Computed properties of AgCuAuI4 (I-4)

AgCuAuI4 was derived from AgCu2I4 (I-4; itself a constructed crystal) by replacing 50% of the Cu by Au in an ordered pattern.

The geometry is from r2SCAN (VASP, 500 eV cutoff) under symmetry constraints. Single-point runs followed with the hybrid HSE06 (VASP). Values from PBEsol (VASP) and the machine-learned potential MACE-MPA-0 follow a separate relaxation.

Computing times, on virtual CPUs of a shared AMD EPYC server
Method | k-points | One run
r2SCAN (VASP) | 8×8×8 | not given
r2SCAN (GPAW) | 8×8×8 | 8.7 min on 8 CPUs
PBEsol (VASP) | 8×8×8 | not given
HSE06 (VASP) | 8×8×8 | not given
MACE-MPA-0 | n/a | under 1 s on 1 CPU
One run is the wall time to compute the 7-atom cell from scratch, at fixed geometry with those k-points, plus any analysis of its bands, orbitals and charges, which differs between methods. HSE06 (VASP) takes its exact exchange from every second k-point along each axis.

The formation energy's elemental references include the I2 molecule. HSE06 tends to make a metal's bands too wide and its moments too large, so a GGA is often nearer to measurement. The density of states is a broadened average over interpolated bands, and can be 20% or more from the value at the Fermi level itself.

data_AgCuAuI4
_symmetry_space_group_name_H-M 'I-4'
_symmetry_Int_Tables_number 82
_cell_length_a 6.207
_cell_length_b 6.207
_cell_length_c 12.191
_cell_angle_alpha 90
_cell_angle_beta 90
_cell_angle_gamma 90
loop_
_atom_site_label
_atom_site_fract_x
_atom_site_fract_y
_atom_site_fract_z
Cu1 0 0 0.5
Au1 0 0.5 0.25
Ag1 0 0 0
I1 0.2803 0.2517 0.1274

Property | r2SCAN | HSE06 | PBEsol | MACE-MPA-0
Formation energy (eV/atom) | −0.296 | n/a | −0.271 | −0.278
Volume per atom (Å³) | 33.55 | n/a | 31.59 | 35.86
Bulk modulus (GPa) | n/a | n/a | n/a | 12
Density of states within 0.4 eV of E_F (states/eV per atom) | 0.71 | 0.60 | 0.65 | n/a

It has no band gap in r2SCAN, and the states at the Fermi level are mainly I p and Cu d. It has none in HSE06 either. The tight-binding model GFN1-xTB disagrees on the density of states within 0.4 eV of E_F, giving 1.18 states/eV per atom.

At 0 K, MACE-MPA-0 finds no imaginary vibration in a supercell of 56 atoms.